Relaxed point defects in ZnAsCa2GaO3 (P4/nmm)

Each is one defect in a periodic cell, named by the atoms that it adds and removes. Nearby atoms may have rearranged, and its site needn't be the most stable one. Unless it was free, the lattice is the bulk crystal's, which may come from another functional.

Ca in place of one As atom (As15Ca33Ga16O48Zn16, charge +2, atomic moments summing to 0.5 μB), loosely relaxed in r2SCAN:
128
Lattice="7.6965 7.6965 0 -7.6965 7.6965 0 0 0 15.4923" pbc="T T T"
Zn -1.051 8.659 0.047
Zn 2.832 8.659 0.034
Zn 4.823 10.515 -0.001
Zn -0.787 0.962 0.234
As 1 4.635 1.576
As -2.853 4.803 1.57
As -3.14 8.658 1.578
As 0.879 8.658 1.63
As -2.851 12.517 1.569
As 1 12.681 1.576
As 4.772 8.657 1.673
Ca -6.218 8.659 2.324
Ca -1.141 2.897 3.11
Ca 6.556 6.723 3.109
Ca -4.502 6.52 3.234
Ca -0.935 6.643 3.165
Ca 2.808 6.739 3.167
Ca 2.808 10.578 3.167
Ca -0.936 10.673 3.165
Ca -4.501 10.797 3.234
O 1.005 2.589 4.046
O -6.692 7.031 4.047
O -4.632 8.658 4.411
O -0.983 8.658 4.413
O -0.943 4.629 4.614
O 4.715 6.785 4.556
O 2.757 8.658 4.581
O 4.714 10.531 4.556
O -0.943 12.687 4.613
O 2.867 4.795 4.667
O 0.886 6.648 4.721
O 0.886 10.667 4.72
O 2.866 12.521 4.666
O -2.765 6.628 4.752
O -2.765 10.688 4.753
Ga 0.95 4.707 4.921
Ga -2.832 8.658 4.924
Ga 0.899 8.658 4.93
Ga 0.95 12.608 4.921
Ga 0.942 0.962 5.046
Ga -2.867 4.727 5.026
Ga 4.83 4.892 5.026
Ga 4.737 8.658 5.017
O 6.69 8.659 5.066
Ca 2.918 6.758 6.515
Ca -0.964 6.854 6.51
Ca -0.963 10.461 6.51
Ca 2.916 10.558 6.515
Ca -1.055 2.948 6.558
Ca 6.642 6.673 6.558
Ca -4.776 6.764 6.571
Ca -4.776 10.552 6.571
O 0.963 4.282 6.723
O 0.962 13.034 6.723
O -6.281 8.658 6.801
O -2.709 8.658 6.794
O 0.672 8.659 6.784
O -2.92 4.52 6.858
O 4.778 5.101 6.858
O 4.428 8.659 6.861
O -0.923 2.622 8.719
O -0.934 6.387 8.668
O -4.563 6.724 8.747
O 2.502 6.654 8.677
O 6.775 7 8.718
O -4.563 10.594 8.746
O 2.503 10.664 8.677
O -0.934 10.931 8.668
Ca 0.911 0.965 9.024
Ca 0.939 4.778 8.96
Ca 1.028 8.66 9.003
Ca 0.94 12.54 8.96
Ca -2.887 4.893 9.064
Ca -2.982 8.66 9.06
Ca 4.928 8.66 9.058
Ca -2.885 12.428 9.064
Ga -0.936 6.691 10.515
Ga 2.81 6.715 10.516
Ga -0.936 10.627 10.515
Ga 2.81 10.604 10.517
Ga -0.962 2.844 10.575
Ga -4.771 6.73 10.611
Ga 6.735 6.778 10.575
O -0.952 8.659 10.595
Ga -4.771 10.589 10.61
O 1.001 2.83 10.821
O -6.695 6.792 10.821
O 4.742 6.771 10.753
O 2.796 8.659 10.823
O 4.742 10.546 10.754
O -0.963 4.711 10.932
O -4.811 4.81 10.916
O 2.885 4.812 10.916
O -4.717 8.659 10.91
O -0.963 12.607 10.931
O -2.808 6.699 10.957
O 0.906 6.703 11.031
O -2.808 10.619 10.957
O 0.906 10.615 11.031
O 6.701 8.659 11.052
Ca -2.872 4.75 12.331
Ca 0.947 4.766 12.343
Ca 4.825 4.872 12.331
Ca -6.704 8.659 12.336
Ca -2.821 8.659 12.321
Ca 0.936 8.659 12.339
Ca 4.728 8.659 12.316
Ca 0.947 12.552 12.343
As 2.925 2.951 13.777
As -4.771 6.672 13.777
As -0.983 2.823 13.892
As -0.967 6.754 13.912
As 2.884 6.751 13.92
As 6.712 6.798 13.892
As -0.967 10.564 13.911
As 2.884 10.567 13.92
Zn -4.894 8.659 15.213
Zn 0.991 2.752 15.359
Zn -0.93 4.766 15.441
Zn -2.906 6.73 15.449
Zn -6.705 6.869 15.359
Zn -2.906 10.588 15.449
Zn -0.93 12.552 15.441
Zn -4.795 4.814 15.471
Zn 2.902 4.807 15.471
Zn 0.947 6.702 15.487
Zn 4.822 6.802 15.491
Zn 0.947 10.615 15.487

Ca in place of one Ga atom (As16Ca33Ga15O48Zn16, charge -1), relaxed in r2SCAN:
128
Lattice="7.6965 7.6965 0 -7.6965 7.6965 0 0 0 15.4923" pbc="T T T"
Zn -0.956 0.959 0.012
Zn 0.962 2.878 0.023
Zn -4.816 8.656 0.013
Zn 0.962 10.583 0.003
As -2.888 4.79 1.574
As 0.962 4.838 1.564
As -6.734 8.632 1.621
As 0.963 8.638 1.579
As -2.877 8.672 1.578
As 4.8 8.673 1.578
As -2.883 12.486 1.574
As 0.964 12.519 1.596
Ca -0.99 6.706 3.136
Ca 2.914 6.707 3.137
Ca -1.022 2.92 3.173
Ca -4.781 6.684 3.181
Ca -4.747 10.619 3.172
Ca -0.973 10.594 3.151
Ca 2.898 10.592 3.15
Ca -0.99 14.382 3.181
O 0.964 3.102 4.353
O -2.872 6.686 4.521
O 4.796 6.688 4.519
O -4.613 8.657 4.503
O 6.543 8.654 4.508
O 0.961 10.546 4.467
O 0.962 6.732 4.569
O -0.956 8.643 4.55
O 2.879 8.644 4.555
O -0.976 12.47 4.631
O 2.904 12.465 4.627
O -0.998 4.826 4.662
O 2.924 4.827 4.662
Ca 0.965 0.989 4.826
O -2.837 10.601 4.768
O 4.765 10.598 4.759
O 0.967 14.25 4.815
Ga 0.963 4.861 4.915
Ga 0.962 8.635 4.893
Ga -2.894 4.799 4.991
Ga -2.829 8.648 4.954
Ga 4.756 8.648 4.952
Ga 0.964 12.419 5.01
Ga -2.876 12.498 4.994
Ca -0.816 2.976 6.525
Ca 2.742 2.977 6.525
Ca -4.605 6.721 6.468
Ca -1.044 6.694 6.511
Ca 2.97 6.699 6.511
Ca 6.533 6.725 6.469
Ca -0.852 10.508 6.499
Ca 2.78 10.507 6.5
O 0.963 4.76 6.802
O -2.776 8.401 6.816
O 4.704 8.406 6.816
O 0.958 8.767 6.763
O 0.965 12.061 6.847
O 0.963 1.519 6.942
O -2.883 5.057 6.851
O 4.805 5.066 6.852
O -1.289 2.94 8.704
O -5.052 6.718 8.664
O -0.723 6.744 8.723
O 2.646 6.749 8.723
O -1.162 10.539 8.714
O 3.088 10.536 8.715
O -4.478 10.635 8.703
O -0.708 14.416 8.662
Ca -2.927 4.683 9.032
Ca 0.961 4.983 9.03
Ca 0.962 8.527 8.997
Ca -6.73 8.554 8.999
Ca -2.861 8.791 9.004
Ca 4.785 8.792 9.006
Ca -2.842 12.381 9.031
Ca 0.963 12.601 8.991
Ga -0.978 2.902 10.54
Ga -4.825 6.74 10.522
Ga -4.79 10.599 10.54
Ga -0.941 14.437 10.519
Ga -0.967 6.733 10.573
Ga 2.893 6.736 10.572
Ga -0.957 10.568 10.573
Ga 2.883 10.566 10.574
O 0.965 2.916 10.724
O -2.905 6.738 10.774
O 4.833 6.741 10.767
O 0.962 10.568 10.813
O -0.95 0.975 10.857
O -0.976 4.815 10.92
O 2.905 4.818 10.916
O -0.966 8.647 10.913
O 2.891 8.647 10.92
O -4.816 8.671 10.857
O -0.953 12.508 10.861
O 2.879 12.505 10.859
O -6.732 6.738 10.993
O 0.963 6.723 11.002
O -2.871 10.583 11.021
O 4.798 10.581 11.019
Ca 0.964 0.975 12.322
Ca -2.901 4.814 12.35
Ca 0.964 4.805 12.349
Ca -2.899 8.653 12.344
Ca 4.827 8.653 12.344
Ca -2.869 12.514 12.349
Ca 0.964 12.507 12.334
Ca 0.962 8.648 12.355
As -0.988 6.732 13.848
As 2.912 6.734 13.849
As -0.936 2.878 13.867
As 2.862 2.875 13.867
As -4.804 6.735 13.868
As 6.728 6.732 13.867
As -0.944 10.592 13.857
As 2.868 10.59 13.857
Zn 0.962 6.733 15.432
Zn -2.884 10.576 15.431
Zn 4.808 10.576 15.43
Zn -0.959 4.813 15.467
Zn 2.885 4.813 15.47
Zn -6.735 6.737 15.473
Zn -2.886 6.738 15.481
Zn 4.811 6.738 15.482
Zn -0.962 8.657 15.483
Zn 2.886 8.658 15.483
Zn -0.954 12.505 15.486
Zn 2.879 12.505 15.485

Zn in place of one O atom (As16Ca32Ga16O47Zn17, charge +2), loosely relaxed in r2SCAN:
128
Lattice="7.6965 7.6965 0 -7.6965 7.6965 0 0 0 15.4923" pbc="T T T"
Zn 2.851 4.847 -0.001
Zn 2.85 12.47 -0.001
Zn -2.966 6.757 0.052
Zn -1.034 8.658 0.099
Zn -2.966 10.561 0.052
As 0.845 4.884 1.531
As 0.845 12.438 1.534
As 0.949 0.958 1.595
As -2.881 4.8 1.604
As 4.816 4.821 1.606
As 0.97 8.656 1.584
As 4.801 8.659 1.584
As -3.095 8.658 1.74
Ca 2.677 3.291 2.909
Ca -5.018 6.328 2.905
Ca -0.955 2.907 3.092
Ca -0.968 6.804 3.07
Ca 2.969 6.789 3.116
Ca -0.97 10.512 3.07
Ca 2.969 10.528 3.116
Ca -0.957 14.411 3.094
Zn -4.549 8.657 4.025
O -0.892 0.964 4.424
O 2.934 4.882 4.502
O 1.032 6.79 4.459
O -0.857 8.659 4.489
O 1.033 10.526 4.458
O 2.932 12.438 4.501
O -2.738 2.899 4.635
O 4.962 6.722 4.641
O 3.007 8.657 4.648
O 0.823 3.121 4.654
O 0.816 14.196 4.661
O -1.107 5.204 4.774
O -3.382 7.103 4.753
O -3.384 10.21 4.753
O -1.108 12.109 4.774
Ga 0.954 0.958 4.896
Ga 0.908 4.965 4.941
Ga 1.07 8.658 4.897
Ga 4.907 8.66 4.924
Ga 0.907 12.35 4.941
Ga -2.917 4.791 5.008
Ga 4.781 4.83 5.009
Ga -2.488 8.657 5.316
Ca -0.962 2.752 6.506
Ca 2.742 3.229 6.519
Ca -4.953 6.388 6.518
Ca 2.961 6.738 6.545
Ca 6.731 6.87 6.508
Ca 2.961 10.576 6.547
Ca -0.653 6.808 6.663
Ca -0.651 10.507 6.663
O 0.693 0.964 6.757
O -3.197 4.77 6.841
O 4.501 4.848 6.842
O 1.142 5.063 6.804
O 0.999 8.658 6.777
O 5.042 8.663 6.801
O 1.143 12.25 6.803
O -2.136 8.656 7.068
O -0.913 3.141 8.704
O -4.877 6.945 8.674
O 2.916 6.997 8.741
O 2.915 10.324 8.743
O -4.871 10.368 8.674
O -0.91 14.178 8.704
O -0.879 6.434 8.778
O -0.88 10.883 8.777
Ca -2.722 4.818 9.037
Ca -6.624 8.661 8.995
Ca -2.719 12.502 9.038
Ca 0.875 4.829 9.072
Ca -3.013 8.658 9.088
Ca 1.166 8.66 9.076
Ca 4.717 8.662 9.058
Ca 0.876 12.491 9.072
Ga 2.876 2.89 10.54
Ga -4.822 6.732 10.54
Ga -0.941 2.902 10.568
Ga -0.942 6.733 10.609
Ga 2.914 6.738 10.59
Ga -0.941 10.584 10.608
Ga 2.911 10.58 10.594
Ga -0.941 14.417 10.568
O -0.938 0.963 10.758
O -4.801 4.81 10.796
O 2.899 4.811 10.793
O -2.894 6.746 10.85
O -0.955 8.658 10.823
O -2.86 2.889 10.893
O 0.97 2.905 10.925
O 0.987 6.739 10.941
O 4.837 6.733 10.894
O -2.893 10.57 10.851
O 0.984 10.576 10.944
O 0.969 14.413 10.928
O -4.822 8.659 10.973
O 2.906 8.659 11.038
O -0.956 4.82 11.062
O -0.956 12.498 11.06
Ca 0.96 0.963 12.334
Ca -2.899 4.821 12.342
Ca 4.799 4.8 12.342
Ca -2.912 8.659 12.34
Ca 4.838 8.659 12.344
Ca 0.974 4.812 12.371
Ca 0.966 8.657 12.37
Ca 0.971 12.505 12.372
As -0.985 2.869 13.849
As 2.871 2.911 13.893
As -4.827 6.71 13.894
As 2.885 6.725 13.867
As -1.049 6.799 13.915
As 6.712 6.751 13.852
As -1.05 10.517 13.916
As 2.884 10.593 13.866
Zn 0.916 2.905 15.443
Zn -1.034 4.822 15.385
Zn 0.932 6.784 15.414
Zn -4.889 8.659 15.44
Zn 0.931 10.534 15.416
Zn -1.034 12.496 15.387
Zn 0.916 14.412 15.442
Zn 4.802 6.745 15.462
Zn 2.885 8.659 15.454
Zn 6.732 8.659 15.487
Zn 4.802 10.572 15.458

Zn in place of one O atom (As16Ca32Ga16O47Zn17, charge -2), loosely relaxed in r2SCAN:
128
Lattice="7.6965 7.6965 0 -7.6965 7.6965 0 0 0 15.4923" pbc="T T T"
Zn 2.805 8.659 0.007
Zn -2.863 6.951 0.081
Zn -2.862 10.365 0.082
Zn -4.813 8.658 0.154
As -2.829 4.836 1.507
As 0.851 4.881 1.491
As 0.765 8.659 1.503
As 0.85 12.435 1.491
As -2.828 12.482 1.508
As 0.845 0.963 1.589
As 4.765 8.658 1.559
As -3.334 8.657 2.165
Ca 2.734 3.289 3.002
Ca -4.962 6.333 3.007
Ca -0.908 2.931 3.132
Ca 2.836 6.823 3.054
Ca 2.838 10.495 3.056
Ca -0.909 14.387 3.131
Ca -1.228 6.817 3.279
Ca -1.229 10.499 3.28
Zn -4.529 8.662 4.326
O -0.916 0.962 4.441
O 0.864 6.834 4.434
O 0.866 10.481 4.435
O -2.788 2.867 4.51
O 2.816 5.069 4.499
O 4.911 6.751 4.513
O 2.818 12.249 4.502
O 2.922 8.657 4.565
O 0.919 3.105 4.695
O -3.173 6.548 4.682
O -1.032 8.658 4.74
O -3.179 10.768 4.672
O 0.916 14.209 4.694
O -1.012 4.956 4.845
Ga 4.853 8.658 4.829
Ga 0.953 8.657 4.895
O -1.013 12.355 4.85
Ga 0.956 0.96 4.967
Ga -2.93 4.722 4.994
Ga 4.764 4.895 4.993
Ga 0.922 4.975 4.951
Ga 0.921 12.34 4.953
Ga -2.737 8.652 5.655
Ca -1.013 2.764 6.46
Ca 2.818 3.29 6.463
Ca -4.878 6.324 6.464
Ca 2.939 6.813 6.518
Ca 6.684 6.854 6.459
Ca 2.941 10.5 6.519
Ca -0.648 6.789 6.634
Ca -0.65 10.521 6.633
O 4.918 8.658 6.724
O 0.497 0.961 6.807
O -3.183 4.574 6.849
O 4.508 5.042 6.848
O 1.187 5.115 6.824
O 1.099 8.656 6.78
O 1.188 12.198 6.825
O -1.888 8.655 7.272
O -4.871 6.922 8.64
O -4.875 10.392 8.64
O -0.908 3.063 8.697
O 2.969 7.036 8.73
O 2.967 10.28 8.73
O -0.914 14.253 8.696
O -0.897 6.305 8.756
O -0.9 11.01 8.754
Ca -6.635 8.658 8.948
Ca -2.707 4.737 9.021
Ca 0.883 4.788 9.044
Ca 4.753 8.659 9.006
Ca 0.879 12.527 9.044
Ca -2.71 12.578 9.02
Ca -2.997 8.656 9.142
Ca 1.177 8.657 9.063
Ga -4.794 6.727 10.51
Ga -4.793 10.587 10.51
Ga -0.918 2.877 10.571
Ga -0.927 6.701 10.583
Ga 2.931 6.75 10.569
Ga -0.928 10.614 10.582
Ga 2.93 10.566 10.569
Ga -0.919 14.439 10.571
O -0.9 8.658 10.694
O -0.878 0.961 10.791
O -4.739 4.804 10.769
O 2.958 4.815 10.767
O 1.014 6.699 10.84
O -2.876 6.763 10.83
O -2.877 10.551 10.831
O 1.013 10.616 10.84
O 1.009 2.917 10.903
O -6.689 6.7 10.9
O 4.848 6.777 10.877
O -4.801 8.657 10.945
O 4.849 10.539 10.876
O -0.956 4.768 11.028
O -0.957 12.547 11.028
O 2.885 8.659 11.051
Ca -2.881 4.813 12.34
Ca 1.007 4.806 12.348
Ca -6.68 8.658 12.342
Ca 0.952 8.658 12.338
Ca -2.882 12.502 12.34
Ca 1.006 12.509 12.348
Ca -2.892 8.657 12.4
Ca 4.831 8.658 12.355
As -0.952 6.713 13.663
As -0.952 10.603 13.664
As -0.957 2.858 13.806
As 6.74 6.761 13.806
As -4.77 6.747 13.917
As 2.89 6.731 13.854
As -4.768 10.568 13.917
As 2.889 10.588 13.854
Zn -1.008 4.855 15.3
Zn -1.125 8.657 15.285
Zn -1.008 12.462 15.3
Zn -2.882 2.883 15.428
Zn 0.944 2.876 15.441
Zn 4.815 6.738 15.427
Zn 0.891 6.786 15.361
Zn 0.891 10.531 15.361
Zn 0.944 14.441 15.442
Zn 2.882 4.812 15.483
Zn 6.712 8.658 15.452
Zn 2.881 12.505 15.485

Zn in place of one O atom (As16Ca32Ga16O47Zn17, charge +1, atomic moments summing to 0.5 μB), loosely relaxed in r2SCAN:
128
Lattice="7.6965 7.6965 0 -7.6965 7.6965 0 0 0 15.4923" pbc="T T T"
Zn -0.945 0.963 0.007
Zn 2.875 4.831 0
Zn -1.037 8.658 0.046
As 0.863 4.88 1.529
As 0.862 12.444 1.528
As 0.959 0.959 1.62
As -2.843 4.803 1.574
As 0.967 8.657 1.572
As 4.824 8.659 1.6
As -2.842 12.514 1.575
As -3.007 8.655 1.708
Ca 2.75 3.209 2.871
Ca -4.946 6.407 2.869
Ca -0.94 2.906 3.139
Ca -0.961 6.796 3.062
Ca 2.965 6.766 3.104
Ca -0.961 10.519 3.061
Ca 2.964 10.55 3.105
Ca -0.94 14.411 3.14
Zn -4.659 8.655 4.18
O -0.925 0.962 4.473
O -4.769 4.773 4.48
O 2.929 4.847 4.48
O 1.037 6.777 4.468
O -0.851 8.658 4.484
O 1.036 10.539 4.468
O -2.773 2.903 4.632
O 4.925 6.717 4.633
O 2.98 8.658 4.596
O 0.805 3.101 4.708
O 0.801 14.214 4.71
O -1.104 5.184 4.755
O -3.348 7.066 4.768
O -3.352 10.246 4.77
O -1.105 12.129 4.756
Ga 0.923 4.947 4.941
Ga 1.064 8.658 4.886
Ga 4.874 8.658 4.917
Ga 0.921 12.368 4.942
Ga -2.927 4.812 4.994
Ga 4.77 4.807 4.994
Ga 0.896 0.961 5.082
Ga -2.501 8.657 5.297
Ca -1.054 2.774 6.536
Ca 2.75 3.231 6.511
Ca -4.948 6.388 6.511
Ca 2.955 6.754 6.541
Ca 6.642 6.848 6.536
Ca 2.955 10.562 6.542
Ca -0.657 6.803 6.649
Ca -0.657 10.511 6.649
O -3.181 4.751 6.835
O 4.515 4.87 6.835
O 1.147 5.074 6.807
O 1.01 8.658 6.772
O 4.915 8.66 6.8
O 1.147 12.242 6.808
O 0.451 0.964 6.894
O -2.126 8.657 7.052
O -0.959 3.161 8.719
O -4.872 6.938 8.668
O 2.915 6.984 8.741
O 2.914 10.335 8.742
O -4.871 10.378 8.668
O -0.958 14.157 8.719
O -0.884 6.445 8.774
O -0.884 10.872 8.773
Ca -2.741 4.828 9.04
Ca -6.653 8.661 9.03
Ca -2.739 12.492 9.04
Ca 0.866 4.83 9.066
Ca -2.998 8.659 9.072
Ca 1.158 8.658 9.073
Ca 4.703 8.662 9.059
Ca 0.865 12.491 9.065
Ga 2.875 2.883 10.534
Ga -4.823 6.739 10.534
Ga -0.956 2.909 10.574
Ga -0.938 6.731 10.612
Ga 2.912 6.735 10.59
Ga -0.938 10.586 10.611
Ga 2.911 10.584 10.59
Ga -0.955 14.411 10.574
O -0.952 0.963 10.758
O -4.802 4.818 10.796
O 2.897 4.804 10.795
O -2.893 6.748 10.839
O -0.946 8.659 10.807
O -2.893 10.569 10.839
O -2.871 2.893 10.905
O 0.964 2.897 10.907
O 0.993 6.735 10.923
O 4.827 6.73 10.906
O 0.992 10.582 10.924
O 0.964 14.422 10.909
O -4.819 8.659 10.966
O 2.906 8.659 11.023
O -0.956 12.5 11.049
O -0.956 4.819 11.051
Ca 0.961 0.963 12.339
Ca -2.898 4.827 12.346
Ca -2.902 8.659 12.337
Ca -2.897 12.491 12.346
Ca 0.981 4.807 12.366
Ca 0.973 8.659 12.367
Ca 4.835 8.66 12.351
Ca 0.98 12.51 12.366
As -0.972 2.866 13.843
As -0.995 6.775 13.843
As 6.725 6.757 13.844
As -0.995 10.54 13.843
As 2.881 2.896 13.887
As -4.815 6.726 13.887
As 2.898 6.728 13.874
As 2.898 10.59 13.873
Zn -0.995 4.829 15.366
Zn 0.939 6.784 15.41
Zn 0.939 10.533 15.41
Zn -0.996 12.488 15.364
Zn 0.933 2.88 15.458
Zn -2.906 6.774 15.488
Zn 4.824 6.751 15.462
Zn -4.841 8.658 15.491
Zn 2.896 8.659 15.49
Zn -2.906 10.542 15.489
Zn 4.823 10.567 15.46
Zn 2.874 12.487 15.491
Zn 0.933 14.438 15.456

Zn in place of one As atom (As15Ca32Ga16O48Zn17, charge +1), relaxed in r2SCAN:
128
Lattice="7.6965 7.6965 0 -7.6965 7.6965 0 0 0 15.4923" pbc="T T T"
Zn -4.8 4.823 0.04
Zn 2.893 4.8 0.01
Zn -2.905 6.723 0.009
Zn 4.826 6.733 0.007
Zn -1.025 8.653 0.002
As 0.957 4.677 1.567
As -2.872 4.807 1.625
As 0.954 8.642 1.58
As -3.121 8.657 1.581
As 4.993 8.659 1.58
As -2.878 12.503 1.609
As 0.956 12.68 1.572
Zn -6.694 8.637 1.789
Ca -0.993 2.905 3.246
Ca -1.007 6.694 3.174
Ca 2.902 6.704 3.159
Ca -0.991 10.607 3.16
Ca 2.905 10.587 3.16
Ca -0.956 14.422 3.243
Ca -4.793 6.736 3.265
Ca -4.777 10.606 3.254
O -0.969 8.651 4.435
O 4.809 6.73 4.519
O 0.955 10.571 4.514
O 2.877 12.493 4.52
O 0.962 2.942 4.567
O 2.902 4.829 4.609
O -2.884 6.728 4.641
O 0.935 6.713 4.583
O 2.869 8.637 4.576
O 6.694 8.668 4.647
O -0.994 4.802 4.725
O -2.864 10.606 4.677
O 4.779 10.571 4.675
O -0.95 12.502 4.654
Ga -6.73 8.661 4.832
O -4.751 8.672 4.786
O 0.967 14.4 4.784
Ga 0.955 8.655 4.887
Ga -2.91 4.806 5.004
Ga 0.965 4.83 4.974
Ga 4.82 4.82 4.988
Ga 4.78 8.648 4.958
Ga -2.847 8.665 4.999
Ga 0.962 12.471 4.971
Ca -0.843 2.828 6.48
Ca 2.73 2.888 6.497
Ca -4.842 6.623 6.498
Ca 2.987 6.694 6.516
Ca 6.64 6.802 6.495
Ca -0.929 6.861 6.499
Ca -0.901 10.486 6.511
Ca 2.874 10.658 6.517
O 0.894 1.169 6.745
O 0.787 8.689 6.748
O 1.054 4.684 6.826
O -3.178 4.833 6.84
O 4.786 5.054 6.83
O 4.788 8.451 6.811
O -2.539 8.641 6.83
O 1.133 12.333 6.819
O -1.183 2.928 8.676
O -0.903 6.522 8.696
O 2.645 6.806 8.708
O -4.843 7.016 8.675
O 2.879 10.293 8.705
O -4.573 10.534 8.686
O -0.965 10.789 8.711
O -0.702 14.4 8.682
Ca -2.764 4.799 9.008
Ca 0.947 4.933 9.018
Ca -6.723 8.562 8.959
Ca 1.058 8.636 8.976
Ca -2.975 8.688 8.997
Ca 4.758 8.753 9.008
Ca -2.853 12.383 9.006
Ca 0.849 12.504 9.009
Ga -0.972 2.879 10.527
Ga -0.96 6.731 10.549
Ga -4.809 6.757 10.521
Ga -4.799 10.586 10.538
Ga 2.875 10.562 10.546
Ga -0.94 14.441 10.53
Ga 2.872 6.738 10.554
Ga -0.946 10.586 10.561
O 0.963 2.89 10.743
O -4.811 4.81 10.722
O 4.817 6.736 10.745
O -0.957 8.657 10.801
O -0.96 0.967 10.872
O -0.981 4.785 10.939
O 2.888 4.814 10.87
O -2.885 6.734 10.863
O -6.7 6.756 10.943
O -2.85 10.605 10.944
O 0.966 10.582 10.926
O 4.778 10.564 10.935
O -0.935 12.536 10.941
O 0.933 6.714 10.977
O 2.872 8.627 10.995
O -4.786 8.693 10.955
Ca 0.972 0.983 12.293
Ca -2.904 4.801 12.291
Ca 0.951 4.791 12.318
Ca 4.824 4.832 12.295
Ca 0.951 8.648 12.345
Ca 4.812 8.647 12.316
Ca -2.874 8.667 12.312
Ca 0.982 12.523 12.318
As -0.968 2.905 13.824
As 2.889 2.926 13.821
As -4.783 6.692 13.829
As 6.712 6.72 13.824
As -0.997 6.734 13.894
As 2.912 6.722 13.894
As -0.971 10.579 13.902
As 2.894 10.604 13.905
Zn -0.874 0.964 15.347
Zn -6.735 6.821 15.335
Zn -4.895 8.661 15.298
Zn 0.96 2.799 15.368
Zn 0.957 6.709 15.434
Zn -2.87 2.888 15.489
Zn -0.972 4.797 15.488
Zn 2.918 8.656 15.476
Zn -2.905 10.588 15.49
Zn 0.959 10.608 15.471
Zn -0.967 12.522 15.489

Zn in place of one As atom (As15Ca32Ga16O48Zn17, charge -1), relaxed in r2SCAN:
128
Lattice="7.6965 7.6965 0 -7.6965 7.6965 0 0 0 15.4923" pbc="T T T"
Zn -2.892 6.755 0.002
Zn 4.818 6.755 0.001
Zn -2.892 10.561 0.002
Zn 4.817 10.56 0.001
Zn -0.896 0.961 0.257
Zn -4.876 8.659 0.255
As 0.965 8.657 1.548
As 0.961 12.643 1.549
As 0.961 4.673 1.551
As -2.884 4.812 1.595
As -2.796 8.655 1.628
As 4.72 8.653 1.627
As -2.882 12.509 1.594
Zn -6.734 8.656 1.87
Ca -0.977 6.704 3.14
Ca 2.901 6.704 3.139
Ca -0.977 10.613 3.139
Ca 2.903 10.612 3.138
Ca -1.022 2.864 3.191
Ca -4.756 6.759 3.186
Ca 6.68 6.757 3.19
Ca -4.751 10.559 3.187
O 0.962 6.726 4.516
O -0.939 8.656 4.53
O 2.865 8.658 4.533
O 0.961 10.587 4.506
O -4.798 4.821 4.589
O -0.978 4.801 4.622
O 2.901 4.799 4.6
O -2.855 6.727 4.62
O 4.778 6.724 4.625
O -2.852 10.59 4.631
O 4.777 10.592 4.643
O -0.974 12.517 4.616
O 0.96 2.949 4.65
Ga -6.731 8.658 4.651
O -4.717 8.66 4.714
O 6.638 8.659 4.701
O 0.962 14.371 4.674
Ga 0.964 4.835 4.929
Ga 0.964 8.659 4.874
Ga 0.965 12.479 4.93
Ga -2.889 4.812 4.99
Ga 4.81 4.81 4.989
Ga -2.826 8.658 4.97
Ga 4.751 8.657 4.973
Ca -0.876 2.826 6.435
Ca 2.821 2.848 6.441
Ca -4.854 6.764 6.442
Ca -0.898 14.483 6.436
Ca 2.868 6.739 6.496
Ca -0.935 6.751 6.492
Ca -0.934 10.569 6.492
Ca 2.867 10.58 6.495
O 0.946 0.983 6.643
O 0.954 8.658 6.735
O -2.934 4.843 6.849
O 4.796 4.815 6.849
O 0.975 4.92 6.792
O 4.639 8.643 6.834
O -2.7 8.652 6.832
O 0.981 12.365 6.792
O 2.806 2.838 8.676
O -0.878 2.87 8.668
O -4.916 6.802 8.674
O -0.847 6.764 8.708
O 2.781 6.783 8.711
O -0.859 10.547 8.708
O 2.81 10.516 8.711
O -0.833 14.449 8.664
Ca -6.73 8.655 8.894
Ca -2.88 4.805 9.047
Ca 0.953 4.835 8.998
Ca 4.803 4.807 9.048
Ca -2.854 8.66 9.034
Ca 0.96 8.659 8.956
Ca 4.733 8.667 9.036
Ca 0.948 12.492 8.996
Ga -0.938 2.871 10.535
Ga 2.86 2.869 10.544
Ga -4.838 6.754 10.539
Ga -0.935 14.446 10.528
Ga -0.933 6.738 10.567
Ga 2.855 6.738 10.57
Ga -0.934 10.579 10.566
Ga 2.857 10.579 10.57
O -2.888 2.89 10.815
O -4.806 4.819 10.843
O -2.884 6.73 10.799
O 4.81 6.729 10.793
O -2.882 10.587 10.808
O 0.96 2.885 10.944
O -0.966 4.803 10.864
O 2.891 4.802 10.856
O -4.799 8.66 10.913
O -0.964 8.658 10.924
O 2.892 8.657 10.936
O 6.725 8.658 10.887
O -0.964 12.514 10.86
O -6.735 6.736 10.957
O 0.962 6.72 10.979
O 0.964 10.596 10.969
Ca -2.887 4.81 12.309
Ca -2.9 8.659 12.335
Ca 4.831 8.658 12.332
Ca -2.883 12.507 12.308
Ca 0.959 0.961 12.357
Ca 0.961 4.783 12.365
Ca 0.963 8.658 12.362
Ca 0.962 12.533 12.364
As -0.991 2.852 13.876
As -0.983 6.724 13.865
As 2.908 6.719 13.864
As -4.775 6.765 13.879
As 6.698 6.768 13.876
As -4.781 10.552 13.878
As -0.979 10.592 13.864
As 2.904 10.597 13.863
Zn 0.961 2.711 15.421
Zn 0.963 6.705 15.43
Zn -6.735 6.909 15.418
Zn 0.963 10.61 15.431
Zn -4.804 4.834 15.47
Zn -0.969 4.784 15.464
Zn 2.894 4.785 15.47
Zn -0.959 8.658 15.469
Zn 2.886 8.657 15.461
Zn -0.968 12.532 15.463
